Relaxed point defects in Ca3Au2O4 (C2/m)

Each is one defect in a periodic cell, named by the atoms that it adds and removes. Nearby atoms may have rearranged, and its site needn't be the most stable one. Unless it was free, the lattice is the bulk crystal's, which may come from another functional.

O in place of one Ca atom (Au16Ca23O33, charge -2), loosely relaxed in r2SCAN:
72
Lattice="5.5471 7.0248 6.6327 -5.5471 7.0248 -6.6327 -6.427 7.0248 6.4489" pbc="T T T"
Ca -5.491 7.04 -6.544
Au -4.402 8.818 -3.904
Au -7.155 10.549 -2.83
O -4.664 8.776 -1.896
Ca -3.3 7.045 -1.532
Ca -3.347 10.543 -1.469
Ca -9.177 12.425 -1.203
O -1.687 8.772 -0.757
O -7.573 10.49 -0.81
O -1.684 5.308 -0.702
O -1.666 12.316 -0.724
Ca -6.005 8.815 -0.055
Ca -0.07 10.532 -0.079
Ca -6.057 12.411 -0.145
Ca -0.019 3.539 -0.01
O -4.365 10.53 0.621
O -4.387 14.07 0.596
O -4.414 7.043 0.65
O -7.971 12.71 1.073
Ca -2.726 8.775 1.308
Ca -8.78 10.596 1.274
Ca -2.707 12.297 1.339
Ca -2.724 5.303 1.364
O -1.355 7.042 1.642
O -7.42 8.799 1.727
O -1.381 3.555 1.802
O -1.4 10.523 1.791
O -1.403 14.074 1.822
O -7.142 16.048 1.788
O -6.986 11.891 1.916
Au -4.829 14.08 2.607
Au 1.119 5.303 2.701
Au -4.82 7.037 2.699
Au 1.11 8.787 2.714
Au -4.763 10.483 2.656
Au 1.083 12.279 2.754
Au -1.554 7.106 3.63
Au -7.619 8.797 3.721
Au -7.585 15.874 3.693
Au -1.614 10.552 3.796
Au -7.513 12.174 3.826
Au -1.61 14.069 3.819
O -5.017 10.506 4.643
O -5.038 14.072 4.595
O 0.899 5.293 4.702
O -5.029 7.03 4.699
O 0.914 8.806 4.718
O -4.962 17.689 4.681
O 0.897 12.325 4.766
Ca -3.725 12.295 5.097
Ca -3.727 15.862 5.09
Ca 2.241 7.047 5.179
Ca 2.203 10.563 5.199
Ca -3.678 8.74 5.256
O -1.895 7.162 5.6
O -2.049 10.581 5.826
O -2.058 14.065 5.837
O 3.911 8.801 5.926
Ca -6.443 14.082 6.359
Ca -0.481 8.781 6.554
Ca -0.449 12.314 6.582
O -4.861 12.348 7.127
O -4.865 15.801 7.134
O -4.95 8.958 7.167
O -5.125 19.172 7.184
O 1.174 10.579 7.27
Ca -3.145 10.504 7.914
Ca -3.185 14.074 7.875
Ca 2.839 8.823 7.982
O -1.856 12.335 8.356
Au 0.758 10.624 9.313
Au -2.071 12.323 10.348

O in place of one Ca atom (Au16Ca23O33, charge -4), loosely relaxed in r2SCAN:
72
Lattice="5.5471 7.0248 6.6327 -5.5471 7.0248 -6.6327 -6.427 7.0248 6.4489" pbc="T T T"
Au -4.42 8.871 -3.826
Au -7.093 10.552 -2.907
O -4.735 8.793 -1.84
Ca -3.357 7.046 -1.537
Ca -3.38 10.545 -1.427
O -7.559 10.622 -0.906
O -1.774 8.675 -0.804
O -1.661 5.252 -0.742
O -1.689 12.153 -0.702
Ca -0.178 10.291 -0.078
Ca -6.063 12.521 -0.126
Ca -6.07 8.943 -0.018
O -9.175 13.263 0.055
Ca -11.403 13.76 0.177
O -4.484 7.1 0.605
O -4.395 10.548 0.632
O -4.238 14.107 0.609
Ca -8.801 11.291 1.11
O 0.905 11.671 1.138
Ca -2.731 5.238 1.281
Ca -2.834 8.709 1.299
Ca -2.63 12.258 1.354
O -1.445 6.987 1.561
O -7.606 9.01 1.612
O -1.325 3.54 1.726
O -1.532 10.376 1.84
O -1.258 14.015 1.84
O -6.889 12.228 1.879
Au -4.936 7.104 2.622
Au -4.717 14.089 2.613
Au 1.123 5.303 2.704
Au 1.133 8.769 2.681
Au -4.764 10.454 2.691
Au 0.846 12.023 3.076
Au -1.415 7.125 3.553
Au -7.659 8.905 3.613
Au -7.642 15.823 3.648
Au -7.494 12.278 3.737
Au -1.561 14.043 3.838
Au -1.663 10.455 3.856
O -5.165 7.046 4.587
O -4.973 14.035 4.598
O 0.932 5.313 4.712
O 1.029 8.84 4.699
O -4.862 10.365 4.694
O -5.055 17.566 4.685
Ca -3.664 5.328 4.794
O 0.919 12.294 5.046
Ca -3.697 12.221 5.112
Ca 2.314 7.062 5.179
Ca 2.313 10.563 5.205
Ca -3.713 15.838 5.186
O -1.437 7.332 5.526
Ca -3.521 8.339 5.618
O 3.903 8.857 5.841
O -1.977 10.614 5.903
O -2.06 14.089 5.855
Ca -6.408 10.455 6.323
Ca -6.465 13.953 6.312
Ca -0.31 8.915 6.578
Ca -0.495 12.375 6.685
O -4.855 12.303 7.126
O -5 15.614 7.087
O -4.933 9.009 7.28
O 1.258 10.533 7.317
Ca 2.992 8.74 7.942
Ca -3.16 10.539 7.916
Ca -3.226 14.149 7.882
O -1.612 9.018 8.379
O -1.912 12.392 8.408
Au 0.752 10.488 9.314
Au -2.103 12.271 10.395

O in place of one Ca atom (Au16Ca23O33, charge -1, atomic moments summing to 0.9 μB), loosely relaxed in r2SCAN:
72
Lattice="5.5471 7.0248 6.6327 -5.5471 7.0248 -6.6327 -6.427 7.0248 6.4489" pbc="T T T"
Ca -5.484 7.038 -6.538
Au -4.382 8.82 -3.905
Au -7.185 10.554 -2.835
O -4.664 8.783 -1.904
Ca -3.319 7.038 -1.517
Ca -3.357 10.556 -1.462
Ca -9.189 12.42 -1.226
O -1.684 8.769 -0.767
O -7.595 10.509 -0.815
O -1.678 5.3 -0.687
O -1.66 12.305 -0.723
Ca -6.049 12.404 -0.161
Ca -6.011 8.815 -0.069
Ca -0.015 3.535 0.002
Ca -0.067 10.533 -0.042
O -4.425 7.035 0.644
O -4.386 10.542 0.618
O -4.388 14.063 0.595
O -7.973 12.771 1.085
Ca -2.743 8.775 1.312
Ca -8.765 10.602 1.271
Ca -2.705 12.295 1.341
Ca -2.736 5.298 1.356
O -1.374 7.041 1.646
O -7.406 8.818 1.726
O -1.4 3.547 1.807
O -1.41 10.514 1.803
O -1.39 14.069 1.828
O -6.995 12.002 1.927
O -7.003 16.11 1.872
Au -4.82 14.062 2.607
Au 1.124 5.304 2.7
Au -4.84 7.017 2.687
Au 1.121 8.783 2.71
Au -4.784 10.494 2.651
Au 1.091 12.269 2.746
Au -1.569 7.104 3.632
Au -7.607 8.804 3.722
Au -7.527 15.907 3.742
Au -1.619 10.538 3.805
Au -7.527 12.218 3.84
Au -1.609 14.068 3.82
O -5.04 10.513 4.636
O -5.055 14.069 4.592
O -5.007 17.661 4.647
O 0.889 5.298 4.695
O -5.047 7.016 4.686
O 0.927 8.798 4.71
O 0.896 12.315 4.753
Ca -3.734 12.292 5.094
Ca -3.735 15.845 5.098
Ca 2.259 7.04 5.176
Ca -3.7 8.744 5.224
Ca 2.216 10.557 5.194
O -1.909 7.17 5.602
O -2.053 10.556 5.839
O -2.065 14.065 5.835
O 3.923 8.796 5.924
Ca -6.43 14.065 6.388
Ca -0.461 8.771 6.498
Ca -0.461 12.314 6.559
O -4.841 12.337 7.134
O -4.852 15.808 7.136
O -4.918 8.957 7.17
O -5.093 19.161 7.18
O 1.152 10.559 7.265
Ca -3.149 10.514 7.909
Ca -3.165 14.074 7.886
Ca 2.845 8.802 7.969
O -1.842 12.318 8.358
Au 0.688 10.567 9.289
Au -2.065 12.313 10.352

O in place of one Ca atom (Au16Ca23O33, charge -3, atomic moments summing to 0.9 μB), loosely relaxed in r2SCAN:
72
Lattice="5.5471 7.0248 6.6327 -5.5471 7.0248 -6.6327 -6.427 7.0248 6.4489" pbc="T T T"
Au -4.4 8.864 -3.875
Au -7.092 10.545 -2.872
O -4.7 8.773 -1.884
Ca -3.319 7.032 -1.535
Ca -3.369 10.543 -1.456
O -7.537 10.597 -0.855
O -1.739 8.697 -0.79
O -1.682 5.286 -0.732
O -1.689 12.185 -0.729
Ca -0.146 10.358 -0.134
Ca -6.022 12.435 -0.089
Ca -6.032 8.871 -0.045
Ca -11.498 13.902 0.145
O -9.298 13.074 0.384
O -4.448 7.067 0.639
O -4.372 10.53 0.607
O -4.293 14.084 0.599
Ca -8.725 10.965 1.229
Ca -2.726 5.268 1.307
Ca -2.785 8.738 1.304
Ca -2.635 12.273 1.332
O -1.394 7.014 1.618
O -7.51 8.917 1.654
O -1.349 3.542 1.758
O -1.453 10.429 1.797
O -1.29 14.041 1.821
O -7.132 16.048 1.768
O -6.888 12.092 1.897
Au -4.756 14.085 2.608
Au 1.125 5.305 2.7
Au -4.886 7.076 2.663
Au 1.133 8.776 2.686
Au -4.773 10.478 2.651
Au 0.904 12.074 2.995
Au -1.469 7.104 3.614
Au -7.647 8.869 3.655
Au -7.611 15.838 3.665
Au -1.624 10.493 3.808
Au -7.508 12.253 3.751
Au -1.562 14.051 3.82
O -5.089 7.05 4.65
O -4.995 14.063 4.596
O 0.916 5.311 4.705
O 0.958 8.8 4.7
O -4.935 10.449 4.657
O -4.99 17.633 4.68
Ca -3.576 5.372 4.951
O 0.9 12.306 4.969
Ca -3.703 12.268 5.097
Ca -3.706 15.85 5.143
Ca 2.303 7.05 5.178
Ca 2.259 10.547 5.214
Ca -3.63 8.65 5.343
O -1.747 7.16 5.604
O -2.019 10.57 5.85
O -2.053 14.078 5.834
O 3.889 8.865 5.866
Ca -6.453 14.003 6.336
Ca -6.44 10.521 6.358
Ca -0.405 8.808 6.551
Ca -0.468 12.324 6.665
O -4.856 12.326 7.122
O -4.936 15.69 7.098
O -4.915 9.023 7.211
O 1.202 10.534 7.295
O -5.415 18.804 7.486
Ca -3.141 10.523 7.916
Ca -3.209 14.126 7.871
Ca 2.935 8.765 7.954
O -1.891 12.376 8.382
Au 0.761 10.55 9.31
Au -2.091 12.285 10.368

O in place of one Au atom (Au15Ca24O33, charge +1), loosely relaxed in r2SCAN:
72
Lattice="5.5471 7.0248 6.6327 -5.5471 7.0248 -6.6327 -6.427 7.0248 6.4489" pbc="T T T"
Au -4.428 8.757 -3.923
Au -7.145 10.517 -2.83
O -4.735 8.72 -1.941
Ca -3.342 10.524 -1.458
Ca -9.29 12.309 -1.543
Ca -3.303 7.022 -1.434
O -7.604 10.536 -0.81
O -1.632 5.285 -0.718
O -1.631 8.76 -0.718
O -1.653 12.286 -0.712
Ca -5.951 12.354 -0.071
Ca -0.045 3.478 -0.014
Ca -0.019 7.022 0.002
Ca -5.986 8.794 -0.027
Ca -0.045 10.567 -0.015
O -10.377 12.295 0.525
O -4.31 14.047 0.468
O -4.367 7.021 0.627
O -4.401 10.527 0.611
Ca -8.682 10.557 1.259
Ca -8.669 14.047 1.265
Ca -2.686 5.25 1.367
Ca -2.686 8.796 1.367
Ca -2.833 12.375 1.367
O -7.381 8.785 1.736
O -7.332 12.294 1.74
O -7.331 15.8 1.741
O -1.401 3.445 1.811
O -1.333 7.023 1.801
O -1.401 10.602 1.81
O -1.341 14.047 1.884
Au -4.837 7.022 2.637
Au -4.864 10.503 2.626
Au 1.121 5.239 2.653
Au 1.121 8.807 2.652
Au 1.118 12.317 2.709
O -3.761 14.046 3.377
Au -7.62 8.79 3.727
Au -7.583 12.315 3.72
Au -7.583 15.776 3.721
Au -1.586 7.022 3.802
Au -1.599 10.552 3.801
Au -1.423 14.046 3.886
O -4.813 14.047 4.352
O 0.849 5.208 4.635
O -5.1 7.022 4.625
O 0.848 8.836 4.635
O -5.093 10.516 4.617
O -5.092 17.576 4.616
O 0.809 12.351 4.69
Ca 2.193 7.022 5.102
Ca -3.743 8.76 5.091
Ca -3.689 12.193 5.076
Ca -3.687 15.9 5.075
Ca 2.203 10.546 5.174
O -2.058 7.022 5.814
O -2.058 10.534 5.822
O 3.893 8.785 5.921
O -1.977 14.046 5.855
Ca 5.502 7.022 6.611
Ca -0.403 8.714 6.563
Ca -0.44 12.273 6.606
O -4.843 12.321 7.082
O -4.842 15.774 7.081
O -4.829 8.774 7.159
O 1.146 10.543 7.243
Ca -3.134 10.511 7.892
Ca -3.153 14.047 7.88
Ca 2.715 8.695 8
O -1.834 12.284 8.369
Au 0.683 10.568 9.259
Au -2.072 12.278 10.359

O in place of one Au atom (Au15Ca24O33, charge -1), loosely relaxed in r2SCAN:
72
Lattice="5.5471 7.0248 6.6327 -5.5471 7.0248 -6.6327 -6.427 7.0248 6.4489" pbc="T T T"
Au -4.382 8.785 -3.908
Au -7.17 10.504 -2.846
O -4.597 8.79 -1.909
Ca -9.275 12.284 -1.54
Ca -3.28 7.022 -1.447
Ca -3.278 10.55 -1.437
O -7.601 10.535 -0.826
O -1.604 5.265 -0.703
O -1.603 8.78 -0.704
O -1.607 12.287 -0.732
Ca -6.001 8.789 -0.127
Ca -5.927 12.358 -0.064
Ca -0.022 3.481 0.003
Ca -0.006 7.022 0.038
Ca -0.022 10.563 0.002
O -4.277 14.047 0.444
O -10.365 12.295 0.52
O -4.381 7.023 0.607
O -4.406 10.533 0.613
Ca -8.668 10.538 1.227
Ca -2.704 8.803 1.35
Ca -8.662 14.047 1.271
Ca -2.705 5.243 1.351
Ca -2.829 12.404 1.39
O -7.346 8.777 1.704
O -7.332 12.287 1.73
O -7.332 15.808 1.729
O -1.421 3.446 1.79
O -1.38 7.023 1.819
O -1.422 10.601 1.788
O -1.34 14.048 1.805
Au -4.83 7.024 2.625
Au -4.863 10.506 2.628
Au 1.146 5.23 2.686
Au 1.145 8.813 2.686
Au 1.164 12.287 2.724
O -4.243 14.042 3.517
Au -7.583 8.781 3.701
Au -7.572 12.29 3.721
Au -7.57 15.803 3.72
Au -1.596 7.021 3.817
Au -1.623 10.566 3.785
Au -1.46 14.047 3.817
O -5.061 7.022 4.621
O -5.09 10.52 4.622
O -5.223 14.047 4.64
O -5.09 17.573 4.621
O 0.883 5.221 4.669
O 0.883 8.821 4.669
O 0.949 12.28 4.723
Ca -3.768 12.33 5.006
Ca -3.768 15.762 5.001
Ca 2.225 7.021 5.099
Ca -3.727 8.785 5.094
Ca 2.267 10.519 5.194
O -2.042 7.022 5.833
O -2.055 10.535 5.805
O -2.026 14.047 5.827
O 3.938 8.783 5.902
Ca -0.455 12.28 6.505
Ca 5.518 7.021 6.611
Ca -0.378 8.709 6.57
O -4.827 12.283 7.124
O -4.825 15.81 7.124
O -4.817 8.774 7.154
O 1.14 10.537 7.244
Ca -3.12 10.532 7.86
Ca -3.128 14.048 7.856
Ca 2.722 8.669 8.017
O -1.799 12.294 8.336
Au 0.682 10.568 9.259
Au -2.034 12.289 10.333

O in place of one Au atom (Au15Ca24O33, charge -3), loosely relaxed in r2SCAN:
72
Lattice="5.5471 7.0248 6.6327 -5.5471 7.0248 -6.6327 -6.427 7.0248 6.4489" pbc="T T T"
Au -4.354 8.818 -3.892
Au -7.191 10.504 -2.834
O -4.53 8.849 -1.886
Ca -9.268 12.249 -1.516
Ca -3.287 7.023 -1.425
Ca -3.232 10.585 -1.374
O -7.54 10.637 -0.811
O -1.565 12.303 -0.788
O -1.644 5.238 -0.64
O -1.643 8.808 -0.641
Ca -6.047 8.79 -0.202
Ca -0.019 3.491 0.035
Ca -0.02 10.555 0.036
Ca -5.916 12.361 -0.037
Ca -0.06 7.023 0.268
O -4.297 14.047 0.341
O -10.341 12.284 0.527
O -4.436 7.023 0.577
O -4.448 10.512 0.621
Ca -8.665 10.529 1.193
Ca -8.657 14.047 1.319
Ca -2.764 5.205 1.363
Ca -2.763 8.841 1.362
Ca -2.824 12.545 1.488
Ca -2.823 15.553 1.488
O -7.372 8.744 1.641
O -1.094 14.05 1.743
O -1.472 3.41 1.798
O -1.473 10.638 1.797
O -7.328 12.282 1.781
O -7.327 15.813 1.78
O -1.558 7.023 1.937
Au -4.849 7.024 2.598
Au -4.911 10.479 2.623
Au 1.155 5.188 2.731
Au 1.152 8.857 2.729
Au 1.192 12.256 2.743
O -3.581 14.048 3.032
Au -7.585 8.757 3.64
Au -1.643 10.564 3.798
Au -7.564 12.303 3.784
Au -1.234 14.047 3.798
Au -7.563 15.793 3.783
Au -1.655 7.019 3.918
O -4.988 7.022 4.598
O -5.124 10.508 4.622
O -5.123 17.584 4.624
O 0.892 5.212 4.707
O 0.892 8.832 4.706
O 1.017 12.22 4.748
Ca -3.993 12.53 4.71
Ca -3.993 15.563 4.713
O -5.463 14.046 4.925
Ca 2.234 7.022 5.063
Ca -3.72 8.821 5.116
Ca 2.313 10.484 5.259
O 3.981 8.768 5.847
O -1.991 10.431 5.821
O -2.016 14.048 5.773
O -2.043 7.021 5.93
Ca -0.5 12.278 6.43
Ca -0.367 8.706 6.597
O -4.793 8.785 7.158
O -4.844 12.214 7.182
O -4.845 15.878 7.18
O 1.1 10.556 7.256
Ca -3.185 14.046 7.717
Ca -3.118 10.541 7.825
O -1.823 12.325 8.273
Au 0.639 10.589 9.258
Au -2.036 12.312 10.271
Ca -0.888 14.047 12.963

O in place of one Au atom (Au15Ca24O33, charge -2, atomic moments summing to 0.9 μB), loosely relaxed in r2SCAN:
72
Lattice="5.5471 7.0248 6.6327 -5.5471 7.0248 -6.6327 -6.427 7.0248 6.4489" pbc="T T T"
Au -4.371 8.796 -3.912
Au -7.188 10.497 -2.826
O -4.608 8.783 -1.914
Ca -9.267 12.256 -1.524
Ca -3.278 7.022 -1.421
Ca -3.276 10.548 -1.414
O -7.559 10.604 -0.808
O -1.601 12.298 -0.755
O -1.658 5.239 -0.661
O -1.658 8.806 -0.662
Ca -6.036 8.795 -0.15
Ca -0.031 3.486 0.021
Ca -0.032 10.558 0.021
Ca -5.925 12.356 -0.049
Ca -0.055 7.022 0.17
O -4.293 14.048 0.419
O -10.347 12.282 0.519
O -4.421 7.022 0.591
O -4.429 10.522 0.614
Ca -8.666 10.533 1.207
Ca -8.647 14.047 1.305
Ca -2.74 5.214 1.371
Ca -2.739 8.831 1.37
Ca -2.794 12.488 1.436
Ca -2.794 15.609 1.437
O -7.367 8.755 1.679
O -1.448 3.418 1.808
O -1.448 10.628 1.807
O -7.322 12.282 1.766
O -1.112 14.049 1.767
O -7.321 15.812 1.766
O -1.496 7.022 1.903
Au -4.841 7.025 2.607
Au -4.896 10.495 2.619
Au 1.147 5.209 2.705
Au 1.145 8.836 2.705
Au 1.175 12.273 2.721
O -3.392 14.046 3.152
Au -7.6 8.763 3.675
Au -1.642 10.57 3.806
Au -7.569 12.297 3.766
Au -1.312 14.047 3.791
Au -7.568 15.798 3.765
Au -1.639 7.021 3.887
O -5.003 7.023 4.603
O -5.126 10.505 4.614
O -5.127 17.588 4.615
O 0.883 5.215 4.685
O 0.882 8.829 4.685
O 0.939 12.285 4.72
Ca -3.977 12.476 4.835
O -5.445 14.046 4.794
Ca -3.978 15.617 4.835
Ca 2.215 7.022 5.091
Ca -3.719 8.813 5.109
Ca 2.27 10.521 5.219
O -2.011 10.467 5.825
O -2.011 14.048 5.782
O -2.04 7.022 5.901
O 3.946 8.773 5.878
Ca -0.489 12.275 6.483
Ca -0.378 8.713 6.584
O -4.798 8.787 7.151
O 1.118 10.546 7.248
O -4.835 12.244 7.15
O -4.837 15.848 7.15
Ca -3.118 10.536 7.84
Ca -3.166 14.048 7.776
O -1.82 12.316 8.312
Au 0.652 10.575 9.252
Au -2.051 12.307 10.308
Ca -0.884 14.048 12.971

Ca in place of one O atom (Au16Ca25O31, charge +2), loosely relaxed in r2SCAN:
72
Lattice="5.5471 7.0248 6.6327 -5.5471 7.0248 -6.6327 -6.427 7.0248 6.4489" pbc="T T T"
Au -4.506 8.752 -3.951
Au -7.151 10.494 -2.801
O -4.649 8.747 -1.94
Ca -9.231 12.217 -1.51
Ca -3.32 7.018 -1.386
Ca -3.337 10.474 -1.402
O -7.589 10.516 -0.794
O -1.647 8.759 -0.675
O -1.638 5.256 -0.637
O -1.617 12.33 -0.574
Ca -6.077 8.698 -0.131
Ca -0.021 7.071 0.011
Ca -0.033 10.437 0.005
Ca -6.021 12.208 -0.002
Ca 0.052 3.843 0.287
Ca 0.037 13.731 0.343
O -10.356 12.222 0.609
O -4.406 7.02 0.711
O -4.4 10.486 0.698
O -4.369 14.012 0.689
Ca -8.776 10.529 1.186
Ca -2.752 5.252 1.408
Ca -2.685 8.739 1.426
Ca -2.8 12.191 1.383
Ca -8.664 13.96 1.357
O -7.475 8.786 1.661
O -1.43 3.476 1.836
O -1.365 10.53 1.85
O -7.375 12.204 1.818
O -7.446 15.782 1.754
O -1.349 6.959 1.863
Au -4.82 7 2.72
Au -4.805 10.507 2.711
Au -4.848 14.007 2.689
Au 1.146 5.243 2.821
Au 1.034 8.763 2.76
Au 1.108 12.272 2.815
Au -1.309 14.016 3.135
Au -7.626 12.193 3.804
Au -7.631 15.785 3.754
Au -1.534 6.925 3.861
Au -1.523 10.572 3.851
O -4.903 10.538 4.745
O -5.099 13.999 4.664
O -5.058 17.516 4.704
O 0.848 5.174 4.796
O -4.962 6.999 4.762
O 0.785 8.761 4.766
O 0.839 12.335 4.794
Ca -6.121 8.786 4.861
Ca -3.579 12.378 5.08
Ca -3.677 15.712 5.094
Ca -3.335 8.764 5.231
Ca 2.105 6.963 5.255
Ca 2.1 10.559 5.278
O 3.687 8.74 5.82
O -1.989 6.96 5.906
O -1.971 10.546 5.9
O -2.125 14.019 5.893
Ca -0.517 12.361 6.609
Ca -0.406 8.764 6.687
O -5.081 8.754 7.056
O -4.904 15.786 7.189
O 1.126 10.517 7.338
O -4.776 12.342 7.256
Ca -3.195 14.002 7.866
Ca 2.75 8.812 7.99
Ca -3.113 10.591 7.979
O -1.797 12.308 8.506
Au 0.676 10.513 9.351
Au -2.671 15.796 10.134
Au -2.053 12.345 10.488

Ca in place of one O atom (Au16Ca25O31, charge +4), loosely relaxed in r2SCAN:
72
Lattice="5.5471 7.0248 6.6327 -5.5471 7.0248 -6.6327 -6.427 7.0248 6.4489" pbc="T T T"
Au -4.242 8.854 -3.988
Au -7.153 10.4 -2.81
O -4.553 8.679 -1.976
Ca -9.225 12.314 -1.59
Ca -3.241 10.504 -1.487
Ca -3.011 7.024 -1.313
O -7.598 10.505 -0.803
O -1.558 5.221 -0.692
O -1.558 8.829 -0.692
O -1.606 12.376 -0.68
Ca -6.013 12.282 -0.226
Ca -0.015 3.434 0.036
Ca -5.899 8.834 0.014
Ca -0.016 10.616 0.035
O -10.27 12.287 0.488
O -4.448 14.049 0.536
O -4.332 7.024 0.573
O -4.355 10.519 0.602
Ca -2.897 12.195 1.218
Ca -8.584 14.05 1.238
Ca -8.529 10.54 1.289
Ca -2.609 5.236 1.411
Ca -2.61 8.812 1.411
O -7.311 8.73 1.737
O -1.375 3.345 1.844
O -1.303 7.025 1.816
O -1.376 10.704 1.843
O -7.149 12.361 1.769
O -7.15 15.739 1.768
Au -5.113 14.048 2.472
Au -4.779 7.025 2.576
Au -4.877 10.441 2.614
Au 1.303 12.219 2.645
Au 1.171 5.187 2.712
Au 1.171 8.861 2.714
Au -2.867 14.053 3.629
Au -7.56 8.71 3.736
Au -7.49 12.266 3.748
Au -7.491 15.835 3.748
Au -1.526 7.025 3.799
Au -1.604 10.672 3.822
Ca -0.28 14.05 3.981
O -5.185 14.05 4.527
O -5.007 7.025 4.561
O -5.185 10.39 4.592
O -5.186 17.709 4.591
O 0.942 5.198 4.692
O 0.944 8.85 4.694
O 0.995 12.392 4.657
Ca -3.677 8.761 5.043
Ca 2.228 7.024 5.079
Ca 2.308 10.57 5.146
Ca -3.915 12.073 5.171
Ca -3.917 16.027 5.173
O -1.922 14.049 5.544
O -2.014 7.024 5.801
O -2.05 10.568 5.829
O 3.943 8.699 5.952
Ca -6.346 7.025 6.225
Ca -0.465 8.792 6.407
Ca -6.375 14.05 6.509
Ca -0.351 12.24 6.646
O -4.722 8.788 7.121
O 1.194 10.554 7.235
O -4.818 12.26 7.166
O -4.819 15.84 7.168
Ca 2.651 8.879 7.85
Ca -2.982 10.536 7.921
Ca -3.139 14.05 7.87
O -1.763 12.345 8.369
Au 0.67 10.631 9.246
Au -2.014 12.365 10.369

Ca in place of one O atom (Au16Ca25O31, charge -2), loosely relaxed in r2SCAN:
72
Lattice="5.5471 7.0248 6.6327 -5.5471 7.0248 -6.6327 -6.427 7.0248 6.4489" pbc="T T T"
Au -4.409 8.738 -3.904
Au -7.04 10.575 -2.856
O -4.604 8.78 -1.912
Ca -3.35 10.633 -1.45
Ca -3.26 7.022 -1.445
Ca -9.184 12.267 -1.437
O -1.274 1.789 -0.798
O -7.515 10.496 -0.838
O -1.271 12.255 -0.8
O -1.594 5.251 -0.721
O -1.596 8.79 -0.724
O -4.035 12.504 -0.481
Ca -6.042 8.626 -0.18
Ca -11.824 14.046 -0.16
Ca -5.986 11.686 0.44
O -10.367 12.287 0.54
O -4.374 7.022 0.586
O -4.413 10.09 0.698
Ca -2.648 5.293 1.278
Ca -2.646 8.751 1.278
Ca -2.723 12.237 1.294
Ca -8.579 14.049 1.274
O -7.405 8.754 1.602
O -1.478 14.049 1.62
O -1.329 7.021 1.692
O -7.659 12.076 1.743
O -7.657 16.022 1.743
O -1.36 3.513 1.76
O -1.355 10.53 1.759
Au -5.301 14.051 2.251
Au -4.773 7.023 2.623
Au -4.769 10.282 2.705
Au 1.136 12.335 2.727
Au 0.872 5.478 3.122
Au 0.874 8.559 3.12
Au -1.756 7.024 3.64
Au -7.415 8.876 3.606
Au -1.601 14.049 3.63
Au -7.665 12.199 3.727
Au -7.664 15.897 3.726
Au -1.493 10.496 3.775
O -5.033 14.044 4.519
O -4.949 7.023 4.625
O -4.998 10.488 4.654
O 0.943 12.287 4.719
O -4.997 17.606 4.653
Ca -3.74 12.34 4.931
Ca -3.744 15.751 4.929
Ca 2.874 7.021 5.121
Ca -3.637 8.804 5.197
Ca 2.201 10.437 5.18
O -2.139 7.024 5.716
Ca 0.134 7.019 5.652
O -2.03 14.048 5.653
O -1.97 10.577 5.792
O 1.508 8.565 6.144
Ca -6.293 14.046 6.346
Ca -6.379 10.607 6.43
Ca -6.378 17.484 6.427
Ca -0.493 12.447 6.453
O -4.74 12.335 6.931
O -4.739 15.761 6.929
Ca -0.443 9.381 7.066
O -4.82 8.782 7.174
O 1.133 10.975 7.329
Ca -3.345 14.049 7.837
Ca 2.819 8.832 7.925
Ca -3.435 10.757 7.922
Ca -3.434 17.34 7.918
O -1.857 12.317 8.233
Au 0.779 10.784 9.336
Au -1.864 12.19 10.237

Ca in place of one O atom (Au16Ca25O31, charge -4, atomic moments summing to 0.7 μB), loosely relaxed in r2SCAN:
72
Lattice="5.5471 7.0248 6.6327 -5.5471 7.0248 -6.6327 -6.427 7.0248 6.4489" pbc="T T T"
Au -4.391 8.739 -3.868
Au -7.039 10.571 -2.893
O -4.57 8.78 -1.866
Ca -3.342 10.642 -1.457
Ca -3.241 7.024 -1.438
Ca -9.151 12.261 -1.424
O -7.491 10.486 -0.862
O -1.246 1.77 -0.821
O -1.258 12.265 -0.818
O -1.591 5.241 -0.75
O -1.587 8.792 -0.749
O -4.043 12.51 -0.478
Ca -6.038 8.625 -0.176
Ca -11.814 14.044 -0.128
Ca -5.992 11.694 0.447
O -4.384 7.025 0.622
O -10.383 12.267 0.559
O -4.427 10.102 0.712
Ca -2.661 5.293 1.277
Ca -2.663 8.751 1.276
Ca -2.759 12.236 1.309
Ca -8.611 14.049 1.281
O -1.351 7.023 1.642
O -7.43 8.747 1.568
O -1.515 14.045 1.589
O -1.39 3.506 1.714
O -1.39 10.536 1.714
O -7.698 12.07 1.698
Au -5.289 14.048 2.272
Au -4.755 7.024 2.68
Au -4.762 10.285 2.727
Au 1.151 12.33 2.766
Au 0.906 5.469 3.157
Au 0.902 8.585 3.161
Au -1.751 7.02 3.61
Au -7.401 8.86 3.576
Au -1.602 14.046 3.606
Au -1.493 10.497 3.742
Au -7.682 12.194 3.687
Au -7.68 15.9 3.688
O -5.004 14.045 4.535
O -4.917 7.02 4.689
O -4.968 10.483 4.682
O -4.969 17.608 4.682
O 0.975 12.293 4.768
Ca -3.721 12.338 4.931
Ca -3.722 15.753 4.934
Ca 2.889 7.025 5.138
Ca -3.604 8.804 5.206
Ca 2.209 10.436 5.182
Ca 0.134 7.028 5.625
O -2.012 14.048 5.635
O -2.125 7.02 5.714
O -1.945 10.586 5.775
O 1.512 8.564 6.158
Ca -6.298 14.046 6.325
Ca -6.381 10.598 6.421
Ca -6.383 17.49 6.422
Ca -0.492 12.45 6.458
O -4.753 12.342 6.913
O -4.753 15.749 6.916
Ca -0.443 9.38 7.083
O -4.831 8.793 7.191
O 1.118 10.974 7.346
Ca 2.786 8.83 7.95
Ca -3.473 10.771 7.937
Ca -3.388 14.049 7.862
Ca -3.474 17.325 7.938
O -1.883 12.325 8.203
O -2.149 9.003 8.332
Au 0.785 10.786 9.36
Au -1.859 12.204 10.21
